Relaxed point defects in BaLaAlO4 (P212121)

Each is one defect in a periodic cell, named by the atoms that it adds and removes. Nearby atoms may have rearranged, and its site needn't be the most stable one. Unless it was free, the lattice is the bulk crystal's, which may come from another functional.

One O vacancy (Al16Ba16La16O63, charge +1, atomic moments summing to 0.3 μB), relaxed in HSE06:
111
Lattice="0 7.2801 -9.8586 0 7.2801 9.8586 11.661 7.2801 0" pbc="T T T"
Al 11.569 14.776 -9.003
O 1.42 7.239 -8.131
La 3.089 9.065 -7.95
O 10.26 14.111 -8.016
La 8.666 12.767 -6.863
O 7.215 10.374 -6.735
O 4.394 10.823 -6.635
Al 5.919 11.078 -5.761
Ba 0.056 7.999 -5.695
O 2.945 7.969 -5.675
O 8.769 15.18 -5.671
O 6.542 12.69 -5.451
O 0.682 5.461 -5.402
O 9.439 12.743 -4.419
O 3.658 12.777 -4.449
O 5.854 10.274 -4.185
Ba 2.918 10.355 -4.152
O 11.559 17.684 -4.152
Al 3.025 7.129 -4.115
Ba 8.825 10.263 -4.149
Al 8.847 14.358 -4.107
O 7.464 7.155 -3.263
O 1.514 7.416 -3.238
O 7.337 14.655 -3.237
O 4.354 7.734 -3.113
O 10.138 15.055 -3.116
La 5.758 12.708 -3.01
La 11.571 12.731 -2.997
La 0.095 1.817 -1.929
La 0.06 9.093 -1.926
La 5.898 9.095 -1.95
O 7.335 11.376 -1.861
La 5.891 16.354 -1.929
O 1.489 4.102 -1.817
O 1.532 11.383 -1.812
O 4.324 10.994 -1.703
O 10.148 10.984 -1.72
O 10.139 18.339 -1.654
Al 8.631 10.719 -0.858
Al 2.787 3.45 -0.81
Ba 2.829 6.674 -0.803
O 5.815 6.658 -0.758
Ba 8.661 6.655 -0.801
Al 2.823 10.712 -0.814
Ba 2.88 13.939 -0.79
Ba 8.678 13.947 -0.832
O 11.634 13.966 -0.766
Al 8.63 18.013 -0.797
O 0.002 13.929 -0.698
O 5.796 13.938 -0.744
O 2.207 1.827 -0.498
O 2.185 9.12 -0.474
O 8.023 9.11 -0.523
O 8.033 16.397 -0.476
O 5.106 9.084 0.447
O 10.946 9.086 0.463
O 5.119 16.359 0.489
O 10.935 16.37 0.484
O 2.884 11.54 0.749
O 8.677 11.545 0.706
O 2.828 4.226 0.787
Ba 5.762 4.274 0.803
Al 5.731 7.486 0.803
Ba 5.73 11.53 0.779
Ba 11.571 11.557 0.816
Al 5.733 14.749 0.823
Al 11.556 14.762 0.814
O 8.677 18.821 0.776
Ba 11.582 18.819 0.846
O 1.403 7.225 1.697
O 7.233 7.199 1.69
O 7.234 14.466 1.696
O 4.427 6.831 1.8
O 4.42 14.119 1.832
O 10.252 14.063 1.782
La 2.992 9.142 1.941
La 8.815 9.102 1.921
La 8.832 16.398 1.946
La 8.578 12.748 2.842
La 2.861 5.534 2.968
La 2.797 12.778 3.002
O 7.204 10.405 3.078
O 1.399 10.475 3.114
O 10.219 10.826 3.138
O 4.413 10.866 3.224
O 10.245 18.116 3.239
Ba 0.101 7.882 4.127
Ba 5.902 7.885 4.118
Al 0.093 11.122 4.119
Al 5.931 11.099 4.092
O 2.954 7.913 4.19
Ba 5.936 15.147 4.169
O 8.829 15.099 4.165
O 0.82 5.399 4.301
Al 11.22 11.503 4.382
O 6.628 12.672 4.446
O 9.793 12.65 5.173
O 3.623 12.797 5.378
O 0.025 10.287 5.68
Ba 2.991 10.316 5.729
O 5.847 10.295 5.671
Al 8.965 14.226 5.685
Al 3.039 7.096 5.76
Ba 8.69 10.253 5.787
O 1.533 7.344 6.647
O 10.22 14.879 6.742
O 4.327 7.757 6.766
La 5.737 12.713 6.887
La 11.64 12.767 7.058
O 7.339 11.365 8.028
O 4.305 11.021 8.188

One O vacancy (Al16Ba16La16O63), relaxed in HSE06:
111
Lattice="0 7.2801 -9.8586 0 7.2801 9.8586 11.661 7.2801 0" pbc="T T T"
Al 11.559 14.764 -9.028
O 1.406 7.209 -8.147
O 10.26 14.093 -8.028
La 3.018 9.093 -7.925
La 8.653 12.767 -6.878
O 7.213 10.447 -6.765
O 4.394 10.824 -6.616
Al 5.92 11.111 -5.756
Ba 0.039 7.852 -5.689
O 2.94 7.911 -5.673
O 8.767 15.174 -5.672
O 0.741 5.413 -5.405
O 6.535 12.72 -5.428
O 9.469 12.761 -4.451
O 3.645 12.768 -4.432
O 0.039 10.298 -4.184
O 5.864 10.302 -4.183
Al 3.021 7.086 -4.106
Ba 3.002 10.296 -4.113
Ba 8.817 10.303 -4.136
Al 8.844 14.361 -4.101
O 1.513 7.337 -3.22
O 7.337 7.366 -3.232
O 7.334 14.634 -3.228
O 4.317 7.75 -3.101
O 10.146 15.024 -3.104
La 5.745 12.719 -2.985
La 11.576 12.7 -2.982
La 0.085 9.073 -1.952
La 0.078 1.777 -1.945
La 5.912 9.078 -1.942
La 5.907 16.365 -1.945
O 1.499 4.098 -1.811
O 1.509 11.383 -1.822
O 7.331 11.393 -1.823
O 4.32 11.012 -1.692
O 10.138 10.999 -1.715
O 10.141 18.276 -1.709
Al 2.796 3.434 -0.808
Ba 2.84 6.656 -0.797
O 5.801 6.665 -0.75
Ba 8.686 6.666 -0.803
Al 2.809 10.723 -0.822
Al 8.632 10.725 -0.831
Ba 2.828 13.923 -0.808
Ba 8.665 13.949 -0.793
Al 8.631 18.006 -0.831
O 5.791 13.948 -0.74
O 11.632 13.946 -0.746
O 11.634 21.226 -0.741
O 2.207 1.818 -0.478
O 2.207 9.112 -0.49
O 8.018 9.121 -0.487
O 8.01 16.404 -0.481
O 5.116 9.088 0.481
O 10.936 9.083 0.47
O 5.1 16.37 0.503
O 10.935 16.366 0.474
O 8.71 11.54 0.739
O 8.709 18.823 0.74
O 2.847 4.224 0.781
Ba 5.751 4.268 0.793
Al 5.732 7.483 0.817
O 2.877 11.536 0.75
Ba 5.759 11.54 0.797
Ba 11.561 11.561 0.765
Al 5.718 14.761 0.829
Al 11.556 14.766 0.823
Ba 11.58 18.824 0.783
O 1.405 7.217 1.701
O 7.235 7.202 1.701
O 7.226 14.477 1.705
O 4.427 6.813 1.806
O 4.406 14.116 1.829
O 10.256 14.096 1.821
La 2.999 9.135 1.937
La 8.841 9.131 1.943
La 8.823 16.405 1.942
La 2.849 5.527 2.996
La 2.826 12.76 2.989
La 8.679 12.756 2.996
O 1.403 10.437 3.097
O 7.232 10.448 3.104
O 4.426 10.846 3.226
O 10.262 10.831 3.233
O 10.253 18.123 3.226
Al 0.212 3.751 4.023
Ba 0.077 7.879 4.134
Ba 5.91 7.908 4.13
Al 0.107 11.099 4.1
Al 5.937 11.118 4.105
Ba 5.906 15.175 4.139
O 2.955 7.9 4.184
O 8.778 15.189 4.184
O 0.745 5.406 4.427
O 6.556 12.721 4.448
O 3.639 12.764 5.405
O 9.461 12.771 5.411
O 0.032 10.288 5.671
Ba 2.985 10.311 5.73
O 5.852 10.304 5.676
Ba 8.848 10.302 5.704
Al 3.027 7.092 5.759
Al 8.848 14.373 5.754
O 1.509 7.35 6.623
O 4.314 7.768 6.76
La 11.585 12.679 6.821
O 10.147 15.036 6.751
La 5.75 12.72 6.873
O 7.327 11.39 8.036
O 4.304 11.015 8.175

One O vacancy (Al16Ba16La16O63, charge -1, atomic moments summing to 0.4 μB), relaxed in HSE06:
111
Lattice="0 7.2801 -9.8586 0 7.2801 9.8586 11.661 7.2801 0" pbc="T T T"
Al 11.573 14.795 -9.031
O 1.422 7.022 -8.212
O 10.268 14.127 -8.009
La 2.879 9.145 -7.839
La 8.656 12.781 -6.889
O 7.23 10.474 -6.77
O 4.431 10.896 -6.621
Ba 0.028 7.822 -5.685
O 2.912 7.905 -5.663
Al 5.942 11.135 -5.749
O 8.758 15.194 -5.657
O 0.774 5.39 -5.381
O 6.562 12.737 -5.401
O 9.482 12.778 -4.47
O 3.655 12.778 -4.408
O 0.044 10.283 -4.186
O 5.873 10.305 -4.188
Al 3.019 7.077 -4.099
Ba 3.013 10.301 -4.112
Ba 8.809 10.32 -4.142
Al 8.841 14.366 -4.094
O 1.523 7.324 -3.196
O 7.329 7.373 -3.227
O 7.333 14.638 -3.217
O 4.318 7.755 -3.107
O 10.136 15.024 -3.083
La 5.743 12.733 -2.965
La 11.576 12.702 -2.976
La 0.082 1.768 -1.974
La 0.099 9.071 -1.948
La 5.905 9.085 -1.945
La 5.912 16.374 -1.937
O 1.517 4.112 -1.831
O 1.521 11.372 -1.822
O 7.339 11.416 -1.83
O 4.335 11.015 -1.687
O 10.123 11.015 -1.738
O 10.146 18.276 -1.712
Al 2.787 3.42 -0.805
Ba 2.842 6.636 -0.789
Ba 8.724 6.72 -0.793
Al 2.823 10.711 -0.827
Al 8.631 10.725 -0.835
Ba 8.664 13.949 -0.783
Al 8.634 18.025 -0.832
O 5.798 6.657 -0.746
O 5.803 13.927 -0.737
O 11.637 13.927 -0.737
Ba 2.834 13.954 -0.748
O 11.634 21.204 -0.743
O 2.124 1.831 -0.479
O 2.223 9.096 -0.511
O 7.948 9.147 -0.487
O 8.022 16.421 -0.466
O 10.785 9.019 0.295
O 5.062 16.344 0.436
O 5.101 9.079 0.483
O 10.96 16.362 0.469
O 8.717 11.54 0.736
O 8.715 18.851 0.732
O 2.831 4.223 0.78
Ba 5.718 4.236 0.803
Al 5.734 7.48 0.817
O 2.902 11.491 0.755
Ba 5.766 11.53 0.8
Ba 11.582 11.463 0.772
Al 5.701 14.76 0.825
Al 11.561 14.751 0.826
Ba 11.603 18.856 0.779
O 1.413 7.221 1.704
O 7.238 7.225 1.71
O 7.222 14.51 1.699
O 4.439 6.806 1.814
O 4.438 14.046 1.832
O 10.25 14.118 1.829
La 3.006 9.127 1.93
La 8.836 16.409 1.936
La 8.859 9.136 1.957
La 2.854 5.521 3.023
La 2.832 12.748 2.968
La 8.688 12.759 3
O 1.408 10.425 3.093
O 7.237 10.46 3.104
O 4.436 10.819 3.231
O 10.259 10.874 3.243
O 10.263 18.142 3.217
Al 0.244 3.735 4.012
Ba 0.085 7.872 4.127
Ba 5.906 7.917 4.137
Al 0.117 11.094 4.097
Al 5.94 11.123 4.107
Ba 5.876 15.181 4.103
O 2.965 7.903 4.198
O 8.766 15.199 4.183
O 0.729 5.41 4.45
O 6.547 12.731 4.443
O 3.662 12.765 5.412
O 9.437 12.774 5.411
O 0.025 10.269 5.656
Ba 2.993 10.323 5.732
O 5.859 10.309 5.676
Ba 8.859 10.306 5.706
Al 8.834 14.378 5.75
Al 3.034 7.101 5.777
O 1.513 7.347 6.628
O 10.137 15.031 6.742
O 4.321 7.786 6.768
La 11.594 12.675 6.82
La 5.757 12.729 6.876
O 7.326 11.383 8.025
O 4.296 11.007 8.179

One O vacancy (Al16Ba16La16O63, charge -2), relaxed in HSE06:
111
Lattice="0 7.2801 -9.8586 0 7.2801 9.8586 11.661 7.2801 0" pbc="T T T"
Al 11.621 14.97 -8.943
O 10.269 14.105 -8.039
La 2.784 9.099 -7.834
La 8.659 12.798 -6.91
O 7.209 10.47 -6.78
O 4.401 10.883 -6.604
Al 5.927 11.135 -5.754
Ba 0.011 7.79 -5.675
O 2.899 7.9 -5.659
O 8.766 15.212 -5.648
O 0.794 5.368 -5.355
O 6.557 12.733 -5.407
O 9.498 12.8 -4.491
O 3.655 12.771 -4.404
O 0.045 10.292 -4.171
O 5.868 10.305 -4.194
Ba 8.807 10.345 -4.152
Al 3.014 7.07 -4.095
Ba 3 10.298 -4.109
Al 8.846 14.375 -4.09
O 1.528 7.326 -3.181
O 7.332 7.39 -3.225
O 7.332 14.632 -3.225
O 4.316 7.759 -3.117
O 10.123 15.039 -3.063
La 5.746 12.726 -2.962
La 11.574 12.709 -2.967
La 0.071 1.757 -1.997
La 5.905 9.08 -1.952
La 0.095 9.082 -1.921
La 5.925 16.367 -1.938
O 1.531 4.117 -1.842
O 10.111 11.055 -1.783
O 1.524 11.396 -1.804
O 7.359 11.421 -1.845
O 4.331 11.006 -1.702
O 10.153 18.317 -1.698
Al 2.783 3.41 -0.804
Ba 2.834 6.623 -0.792
Al 2.827 10.7 -0.831
Al 8.651 10.7 -0.837
Ba 8.677 13.932 -0.78
Al 8.636 18.048 -0.83
O 5.791 6.635 -0.743
Ba 8.817 6.813 -0.749
Ba 2.807 13.94 -0.741
O 5.816 13.907 -0.74
O 11.64 13.945 -0.74
O 0.032 14.011 -0.713
O 2.077 1.839 -0.461
O 2.224 9.083 -0.547
O 7.848 9.176 -0.473
O 8.054 16.429 -0.467
O 10.56 8.981 0.075
O 5.047 16.32 0.414
O 5.059 9.05 0.484
O 10.999 16.385 0.481
O 8.74 11.538 0.728
O 8.704 18.865 0.735
O 2.821 4.21 0.781
Ba 5.701 4.212 0.811
Al 5.739 7.467 0.816
Ba 11.596 11.332 0.778
O 2.927 11.445 0.759
Ba 5.79 11.488 0.796
Al 5.699 14.744 0.82
Al 11.565 14.752 0.827
Ba 11.602 18.97 0.78
O 1.47 14.134 1.626
O 1.417 7.212 1.705
O 7.24 7.235 1.722
O 7.229 14.532 1.69
O 4.453 6.768 1.817
O 4.459 14.025 1.844
O 10.248 14.153 1.837
La 2.995 9.121 1.923
La 8.856 16.427 1.922
La 8.916 9.142 1.984
La 2.849 5.517 3.025
La 2.84 12.72 2.964
La 8.691 12.77 2.997
O 1.405 10.414 3.095
O 7.261 10.479 3.119
O 4.451 10.787 3.239
O 10.258 18.16 3.214
O 10.256 10.936 3.271
Al 0.247 3.745 4.024
Ba 0.084 7.872 4.126
Ba 5.909 7.92 4.127
Al 0.116 11.091 4.092
Al 5.95 11.124 4.115
Ba 5.869 15.19 4.089
O 2.966 7.892 4.194
O 8.768 15.212 4.185
O 0.734 5.42 4.489
O 6.537 12.741 4.452
O 3.667 12.759 5.438
O 9.426 12.778 5.411
O 0.013 10.251 5.639
Ba 2.991 10.322 5.731
O 5.87 10.305 5.681
Ba 8.873 10.317 5.718
Al 8.828 14.383 5.747
Al 3.039 7.096 5.774
O 1.52 7.344 6.622
O 10.151 15.011 6.721
O 4.327 7.787 6.76
La 11.594 12.695 6.832
La 5.769 12.738 6.888
O 7.322 11.36 8.014
O 4.295 10.986 8.186

One O vacancy (Al16Ba16La16O63, charge -3, atomic moments summing to 0.4 μB), relaxed in HSE06:
111
Lattice="0 7.2801 -9.8586 0 7.2801 9.8586 11.661 7.2801 0" pbc="T T T"
Al 11.616 14.975 -8.932
O 10.265 14.098 -8.036
La 2.771 9.11 -7.81
La 8.663 12.798 -6.91
O 7.221 10.47 -6.778
O 4.427 10.846 -6.626
Al 5.928 11.13 -5.755
Ba 0.026 7.828 -5.672
O 2.917 7.865 -5.66
O 8.762 15.21 -5.647
O 6.574 12.724 -5.406
O 0.779 5.371 -5.345
O 9.497 12.798 -4.49
O 3.686 12.765 -4.365
O 0.028 10.267 -4.18
O 5.875 10.296 -4.194
Ba 8.802 10.346 -4.16
Al 3.019 7.058 -4.089
Ba 2.959 10.318 -4.112
Al 8.845 14.374 -4.091
O 1.532 7.321 -3.18
O 7.326 7.384 -3.229
O 7.338 14.633 -3.217
O 4.322 7.737 -3.111
O 10.124 15.026 -3.058
La 5.739 12.728 -2.958
La 11.573 12.71 -2.975
La 0.066 1.762 -1.993
La 5.894 9.088 -1.956
La 0.099 9.088 -1.935
La 5.933 16.367 -1.947
O 1.536 4.123 -1.846
O 10.091 11.055 -1.816
O 1.515 11.396 -1.775
O 7.354 11.424 -1.839
O 4.343 11.03 -1.676
O 10.144 18.306 -1.704
Al 2.792 3.407 -0.813
Ba 2.832 6.627 -0.782
Al 2.833 10.704 -0.824
Al 8.65 10.698 -0.842
Ba 8.684 13.931 -0.784
Al 8.632 18.044 -0.833
O 5.792 6.632 -0.749
Ba 8.808 6.822 -0.743
O 5.827 13.909 -0.738
O 11.635 13.945 -0.737
O 0.031 14.014 -0.697
Ba 2.808 13.956 -0.725
O 2.237 9.083 -0.566
O 2.069 1.849 -0.455
O 7.835 9.181 -0.481
O 8.049 16.425 -0.469
O 10.527 8.969 0.069
O 5.056 16.318 0.405
O 10.983 16.4 0.45
O 5.068 9.059 0.467
Ba 11.616 11.333 0.749
O 8.747 11.547 0.718
O 8.701 18.863 0.73
O 2.858 4.212 0.76
Ba 5.689 4.214 0.82
Al 5.731 7.468 0.808
O 2.931 11.443 0.768
Ba 5.794 11.493 0.795
Al 5.704 14.745 0.818
Al 11.553 14.774 0.819
Ba 11.609 18.97 0.783
O 1.469 14.128 1.637
O 7.231 7.234 1.719
O 1.407 7.3 1.692
O 7.231 14.53 1.688
O 4.425 6.794 1.789
O 4.47 14.011 1.838
O 10.22 14.196 1.823
La 3.002 9.107 1.925
La 8.856 16.425 1.923
La 8.934 9.152 1.994
La 2.78 5.467 3.003
La 2.84 12.721 2.971
La 8.7 12.766 2.991
O 1.414 10.431 3.091
O 7.26 10.494 3.094
O 4.455 10.787 3.242
O 10.266 18.161 3.204
O 10.232 10.915 3.299
Al 0.281 3.781 3.983
Ba 0.095 7.826 4.131
Ba 5.878 7.888 4.117
Al 0.119 11.086 4.091
Al 5.957 11.119 4.109
Ba 5.861 15.192 4.08
O 2.948 7.895 4.21
O 8.762 15.219 4.182
O 6.534 12.741 4.446
O 0.808 5.395 4.672
O 9.422 12.789 5.388
O 3.664 12.742 5.45
O 0.014 10.236 5.63
Ba 2.99 10.3 5.731
O 5.884 10.296 5.67
Ba 8.899 10.317 5.701
Al 8.823 14.387 5.743
Al 3.033 7.081 5.782
O 1.535 7.381 6.657
O 10.136 15.015 6.729
O 4.33 7.796 6.758
La 5.767 12.735 6.883
La 11.593 12.693 6.855
O 7.32 11.358 8.012
O 4.302 10.973 8.168

One O vacancy (Al16Ba16La16O63, charge -4), relaxed in HSE06:
111
Lattice="0 7.2801 -9.8586 0 7.2801 9.8586 11.661 7.2801 0" pbc="T T T"
Al 11.63 14.998 -8.934
O 10.269 14.115 -8.032
La 2.812 9.069 -7.852
La 8.674 12.796 -6.885
O 7.192 10.42 -6.775
O 4.411 10.881 -6.631
Al 5.919 11.115 -5.75
O 2.914 7.904 -5.671
Ba 0.028 7.983 -5.704
O 8.71 15.135 -5.661
O 0.707 5.417 -5.382
O 6.612 12.694 -5.416
O 3.825 12.803 -4.418
O 9.469 12.772 -4.428
O 5.88 10.281 -4.19
Ba 2.87 10.426 -4.164
O 11.655 17.632 -4.161
Al 3.016 7.09 -4.105
Ba 8.815 10.315 -4.149
Al 8.832 14.363 -4.085
O 7.344 7.348 -3.24
O 1.525 7.357 -3.208
O 7.326 14.636 -3.211
O 4.333 7.718 -3.115
O 10.11 15.067 -3.09
La 5.766 12.721 -2.954
La 11.568 12.726 -3.006
La 0.075 1.783 -1.998
La 0.096 9.121 -1.95
La 5.877 9.092 -1.967
La 5.92 16.36 -1.951
O 1.545 4.149 -1.854
O 10.101 11.056 -1.799
O 7.37 11.416 -1.822
O 4.347 11.038 -1.687
O 1.523 11.411 -1.729
O 10.131 18.34 -1.687
Al 2.795 3.424 -0.83
Ba 2.813 6.627 -0.809
O 5.772 6.638 -0.756
Al 2.852 10.7 -0.816
Al 8.667 10.672 -0.829
Ba 8.686 13.92 -0.78
O 11.636 13.982 -0.779
Al 8.623 18.056 -0.826
Ba 8.802 6.827 -0.75
O 5.818 13.91 -0.735
O 0.03 14.032 -0.7
Ba 2.828 13.955 -0.738
O 2.269 9.075 -0.586
O 2.116 1.846 -0.51
O 7.804 9.172 -0.492
O 8.055 16.428 -0.483
O 10.479 8.967 0.055
O 5.054 16.32 0.412
O 11.044 16.462 0.408
O 5.064 9.059 0.484
O 8.766 11.527 0.734
O 8.684 18.87 0.741
O 2.832 4.21 0.758
Ba 5.698 4.222 0.828
Al 5.711 7.461 0.805
Ba 11.633 11.276 0.778
O 2.955 11.42 0.783
Ba 5.809 11.485 0.825
Al 5.705 14.743 0.824
Al 11.543 14.812 0.775
Ba 11.608 19 0.805
O 1.485 14.09 1.605
O 7.204 7.182 1.711
O 1.388 7.316 1.666
O 10.111 14.308 1.672
O 7.224 14.528 1.69
O 4.405 6.781 1.786
O 4.467 14.017 1.848
La 2.984 9.112 1.927
La 8.855 16.426 1.914
La 8.886 9.102 2.004
La 8.847 12.723 2.948
La 2.743 5.471 2.978
La 2.815 12.72 2.985
O 7.207 10.425 3.077
O 1.423 10.461 3.11
O 10.251 18.156 3.218
O 4.441 10.795 3.267
O 10.129 10.605 3.383
Al 0.168 3.99 3.984
Ba 0.069 7.643 4.118
Ba 5.854 7.849 4.131
Al 0.108 11.089 4.098
Al 5.961 11.096 4.12
Ba 5.908 15.151 4.082
O 2.93 7.876 4.196
O 8.789 15.187 4.176
O 6.592 12.69 4.497
O 1.12 5.354 4.946
O 3.626 12.755 5.433
O 9.56 12.799 5.367
O 0.011 10.283 5.656
Ba 2.98 10.268 5.725
O 5.865 10.267 5.681
Ba 8.885 10.318 5.704
Al 8.848 14.36 5.736
Al 3.016 7.05 5.769
O 1.559 7.44 6.688
O 10.121 15.047 6.742
O 4.316 7.8 6.75
La 5.749 12.73 6.886
La 11.602 12.719 6.938
O 7.308 11.375 8.024
O 4.312 10.998 8.174
